Relaxed surfaces of Na2CuAs (Cmcm)

Miller indices refer to the conventional cell with roughly a = 8.8 Å, b = 7.1 Å, c = 5.2 Å. A slab's termination, or an adsorbate's site, needn't be the most stable one. Unless it was free, the lattice is the bulk crystal's, which may come from another functional.

A (110) slab (6 As, 6 Cu and 12 Na atoms), relaxed in PBEsol:
24
Lattice="5.2434 0 0 0 5.6575 0 0 0 31.0867" pbc="T T F"
Na 1.311 5.391 7.748
As 1.311 2.478 8.535
Na 3.933 3.677 9.108
Cu 0.016 1.249 10.036
Cu 2.606 1.249 10.036
Na 1.311 4.094 11.039
As 3.933 5.654 11.46
Na 3.933 2.776 12.632
Na 1.311 0.847 12.929
As 1.311 3.622 14.063
Na 3.933 5.195 14.545
Cu 0 2.419 15.543
Cu 2.622 2.419 15.543
Na 1.311 5.3 16.541
As 3.933 1.215 17.024
Na 3.933 3.99 18.158
Na 1.311 2.062 18.455
As 1.311 4.841 19.626
Na 3.933 0.744 20.048
Cu 2.638 3.588 21.051
Cu 5.227 3.588 21.051
Na 1.311 1.16 21.979
As 3.933 2.359 22.552
Na 3.933 5.104 23.339

A (100) slab (6 As, 6 Cu and 12 Na atoms), relaxed in PBEsol:
24
Lattice="5.2434 0 0 0 7.0944 0 0 0 26.7186" pbc="T T F"
Na 3.933 2.307 7.553
Na 1.311 4.787 7.553
As 1.311 1.915 8.914
As 3.933 5.179 8.914
Cu 0 0 8.961
Cu 2.622 0 8.961
Na 3.933 2.538 10.529
Na 1.311 4.556 10.529
Na 1.311 1.037 11.801
Na 3.933 6.058 11.801
As 3.933 1.635 13.359
Cu 0 3.547 13.359
Cu 2.622 3.547 13.359
As 1.311 5.459 13.359
Na 1.311 1.037 14.917
Na 3.933 6.058 14.917
Na 3.933 2.538 16.19
Na 1.311 4.556 16.19
Cu 0 0 17.757
Cu 2.622 0 17.757
As 1.311 1.915 17.805
As 3.933 5.179 17.805
Na 3.933 2.307 19.166
Na 1.311 4.787 19.166

A (112) slab (10 As, 10 Cu and 20 Na atoms), relaxed in PBEsol with the first 15 atoms held:
40
Lattice="5.6575 0 0 2.4187 12.2341 0 0 0 26.4486" pbc="T T F"
Na 2.884 4.824 11.087
Na 3.983 9.159 11.932
As 1.198 2.588 12.147
Na 4.077 1.578 12.627
Cu 5.657 4.495 12.694
Cu 6.867 10.612 12.694
Na 1.58 7.411 12.761
As 4.46 6.401 13.241
Na 4.094 12.065 13.456
Na 2.773 4.165 14.301
As 2.407 9.829 14.516
Na 5.287 8.818 14.996
Na 6.028 2.418 15.13
Cu 5.657 5.618 15.063
Cu 6.867 11.735 15.063
Na 3.628 0.37 6.629
As 3.197 12.124 7.492
Na 1.782 5.013 7.875
Cu 5.621 1.939 8.173
As 4.577 3.995 8.42
Na 5.045 9.801 8.4
Cu 2.36 10.138 8.384
As 2.318 7.935 9.319
Na 2.75 1.782 9.486
Na 5.208 6.63 9.87
Cu 5.65 3.347 10.331
Na 2.715 12.23 10.416
Cu 6.865 9.528 10.497
As 5.583 11.419 10.993
As 3.195 1.419 15.646
Na 2.859 7.134 15.822
Na 4.095 11.247 16.72
As 1.213 4.841 16.93
Cu 4.633 0.681 17.24
Na 4.1 4.015 17.266
Cu 5.558 6.732 17.344
Na 7.153 9.708 17.648
As 4.438 8.576 17.997
Na 1.498 2.092 18.094
Na 2.369 6.798 18.977

A (111) slab (12 As, 12 Cu and 24 Na atoms), relaxed in PBEsol:
48
Lattice="7.7137 0 0 -1.774 11.1751 0 0 0 26.2316" pbc="T T F"
Cu 2.001 0.052 7.605
Na 2.82 3.129 7.889
Na 1.753 8.191 7.875
Na 5.847 4.903 8.463
Na 4.811 10.455 8.477
As 5.321 1.976 9.209
As 4.458 7.555 9.164
As 0.919 4.689 9.342
Cu 3.591 0.478 9.38
Cu 2.742 6.022 9.391
As 0.046 10.099 9.503
Na 0.513 1.751 10.013
Na -0.436 7.177 10.157
Na 3.298 3.424 10.996
Na 2.473 8.937 10.97
Cu 5.35 0.846 11.242
Cu 4.472 6.454 11.212
Na 6.536 3.832 11.485
Na 5.577 9.38 11.518
Na 1.523 5.584 12.219
Na 2.434 0.046 12.29
As 1.164 2.608 13.036
As 0.301 8.235 13.011
Cu 7.126 1.114 13.116
Cu 6.244 6.737 13.116
As 4.493 5.242 13.196
As 3.581 10.791 13.221
Na 3.223 7.805 13.942
Na 4.133 2.267 14.012
Na 6.834 4.019 14.747
Na 6.019 9.646 14.713
Cu 1.184 1.397 15.019
Cu 0.307 7.005 14.989
Na 2.358 4.427 15.236
Na 1.409 10.089 15.262
Na 6.093 0.674 16.074
Na 5.143 6.1 16.219
As 3.837 8.927 16.728
Cu 2.914 1.829 16.841
As 4.738 3.162 16.889
Cu 2.065 7.373 16.852
As 0.336 5.875 17.023
As 1.199 0.296 17.068
Na -0.19 2.948 17.768
Na -0.928 8.571 17.755
Na 2.837 4.722 18.343
Na 2.13 10.835 18.356
Cu 3.655 7.799 18.627

A (113) slab (28 As, 28 Cu and 56 Na atoms), relaxed in PBEsol with the first 42 atoms held:
112
Lattice="5.6575 0 0 1.5987 34.7791 0 0 0 26.4853" pbc="T T F"
Na 0.838 10.821 11.112
Na 4.467 28.21 11.112
Na 2.773 1.036 11.457
Na 6.401 18.425 11.457
Cu 2.419 13.701 11.576
Cu 6.047 31.091 11.576
Na 4.094 8.977 11.695
Na 2.064 26.366 11.695
Na 3.999 16.582 12.04
Na 1.97 33.971 12.04
Cu 5.657 2.372 12.409
As 2.407 6.618 12.441
As 1.221 15.515 12.377
Cu 3.628 19.761 12.409
As 6.035 24.007 12.441
As 4.849 32.905 12.377
Na 5.287 5.551 12.779
Na 3.257 22.941 12.779
Na 5.192 13.156 13.123
Na 3.163 30.545 13.123
Cu 1.209 8.432 13.243
Cu 4.837 25.821 13.243
Na 2.884 3.707 13.362
Na 6.512 21.097 13.362
Na 2.79 11.312 13.707
Na 6.418 28.702 13.707
As 5.669 10.246 14.044
As 3.64 27.635 14.044
As 1.198 1.348 14.108
Cu 2.419 14.492 14.076
As 4.826 18.738 14.108
Cu 6.047 31.881 14.076
Na 4.077 0.282 14.445
Na 2.048 17.671 14.445
Na 3.983 7.886 14.79
Na 1.953 25.276 14.79
Cu 5.657 3.162 14.909
Cu 3.628 20.552 14.909
Na 5.303 15.827 15.028
Na 3.273 33.217 15.028
Na 1.58 6.043 15.373
Na 5.208 23.432 15.373
Na 4.737 5.264 6.557
Na 3.139 22.438 6.844
As 1.881 4.609 7.392
As 5.964 22.503 7.507
Na 3.883 2.366 8.08
Cu 1.187 2.481 8.074
Na 5.324 11.369 8.244
Na 3.389 28.928 8.244
Na 6.313 19.659 8.257
Cu 1.057 6.52 8.376
Cu 4.899 24.234 8.457
Na 2.732 9.204 8.647
Na 6.472 26.701 8.563
As 1.271 0.209 8.814
As 5.606 8.48 8.979
Na 5.768 33.785 9.046
As 3.661 26.102 9.062
Na 2.063 16.322 9.21
As 4.837 17.251 9.166
Cu 5.925 30.342 9.248
Cu 2.197 12.811 9.281
Na 3.896 6.075 9.687
Na 2.008 23.621 9.679
Na 3.206 31.899 9.939
Na 5.155 14.422 9.962
Cu 3.646 18.96 10.04
Cu 5.696 1.619 10.094
Na 5.115 21.817 10.288
Na 1.485 4.27 10.352
As 3.659 11.86 10.721
As 2.38 20.778 10.745
As 1.658 29.303 10.711
As 4.368 3.397 10.843
Cu 1.139 7.585 10.758
Cu 4.817 25.112 10.808
As 3.708 13.466 15.642
Cu 1.28 9.279 15.727
Cu 4.858 26.53 15.677
As 1.638 30.864 15.741
As 4.417 5.003 15.764
As 2.36 22.339 15.774
Na 0.934 12.593 16.133
Na 4.56 29.825 16.197
Cu 2.38 15.244 16.391
Cu 6.029 32.682 16.445
Na 2.921 2.442 16.523
Na 6.469 19.744 16.546
Na 4.18 10.788 16.799
Na 2.009 28.021 16.806
Cu 0.222 4.052 17.204
Cu 3.75 21.3 17.237
Na 0.355 0.541 17.275
As 4.838 34.391 17.319
Na 3.907 17.857 17.439
As 6.014 25.54 17.423
As 2.47 8.384 17.506
As 1.148 16.654 17.672
Na 5.344 7.659 17.838
Na 3.203 24.942 17.922
Cu 4.776 27.408 18.029
Cu 1.362 10.343 18.109
Na 2.752 5.494 18.241
Na 6.286 22.714 18.241
Na 3.362 31.983 18.228
Cu 1.231 14.382 18.411
Na 4.193 14.497 18.405
As 3.711 29.139 18.978
As 6.196 12.254 19.093
Na 6.536 29.204 19.641
Na 3.34 11.599 19.928

A (111) slab (6 As, 6 Cu and 12 Na atoms), relaxed in PBEsol with the first 10 atoms held:
24
Lattice="5.6575 0 0 1.2094 7.6183 0 0 0 25.9596" pbc="T T F"
Na 2.773 3.795 10.942
Cu 5.657 5.413 11.214
Na 2.884 7.031 11.486
Na 6.028 2.393 12.273
As 3.25 1.581 13.043
Cu 5.657 7.218 13.116
As 1.198 5.236 13.189
Na 4.077 4.425 13.959
Na 2.773 7.404 14.746
Cu 4.448 1.404 15.018
Cu 5.912 1.998 7.549
Na 3.153 3.243 7.788
Na 1.699 6.449 8.415
As 4.52 5.569 9.171
Cu 5.731 3.625 9.35
As 1.307 1.611 9.476
Na 4.115 0.725 10.098
Na 1.649 3.039 15.291
Na 6.059 6.056 16.166
Cu 4.352 3.203 16.828
As 3.264 5.18 16.849
As 5.566 1.25 17.037
Na 2.709 0.314 17.74
Na 1.226 3.702 18.33

A (132) slab (12 As, 12 Cu and 24 Na atoms), relaxed in PBEsol:
48
Lattice="7.7137 0 0 1.7903 12.3417 0 0 0 24.7581" pbc="T T F"
As 8.159 7.718 7.57
Na 6.836 10.464 7.623
Na 2.229 12.302 7.597
Cu 2.237 9.031 8.187
Cu 1.376 2.84 8.363
Na 5.369 7.816 8.452
As 4.045 10.345 8.598
Na 2.502 5.965 8.692
Na 7.244 5.282 9.15
As 5.684 0.546 9.392
Na 4.405 3.139 9.387
Cu 8.227 8.138 9.83
Cu 7.414 1.943 9.936
Na 2.723 0.503 10.135
As 1.48 3.374 10.534
Na 1.744 10.969 10.504
As 4.733 5.799 10.811
Na 6.232 10.427 10.84
Na 3.509 8.584 11.016
Cu 6.49 7.209 11.468
Cu 5.664 1.03 11.667
Na 1.835 5.989 11.968
As 8.236 8.591 12.111
Na 6.715 4.01 12.166
Na 3.658 3.384 12.592
As 3.927 11.144 12.647
Na 0.824 1.404 12.79
Cu 4.709 6.363 13.091
Cu 3.882 0.184 13.29
Na 8.653 11.151 13.742
As 5.639 1.594 13.948
Na 5.931 9.308 13.918
As 1.179 4.019 14.224
Na 2.705 8.766 14.254
Na 7.65 6.891 14.623
Cu 2.959 5.451 14.822
Cu 3.936 11.597 14.929
Na 5.968 4.254 15.371
As 4.689 6.848 15.366
Na 3.128 2.111 15.608
Na 7.87 1.428 16.066
As 8.118 9.39 16.16
Na 6.793 11.919 16.306
Cu 1.283 4.553 16.395
Cu 2.212 10.704 16.571
Na 5.327 9.271 17.135
Na 2.22 7.433 17.161
As 4.004 12.017 17.188
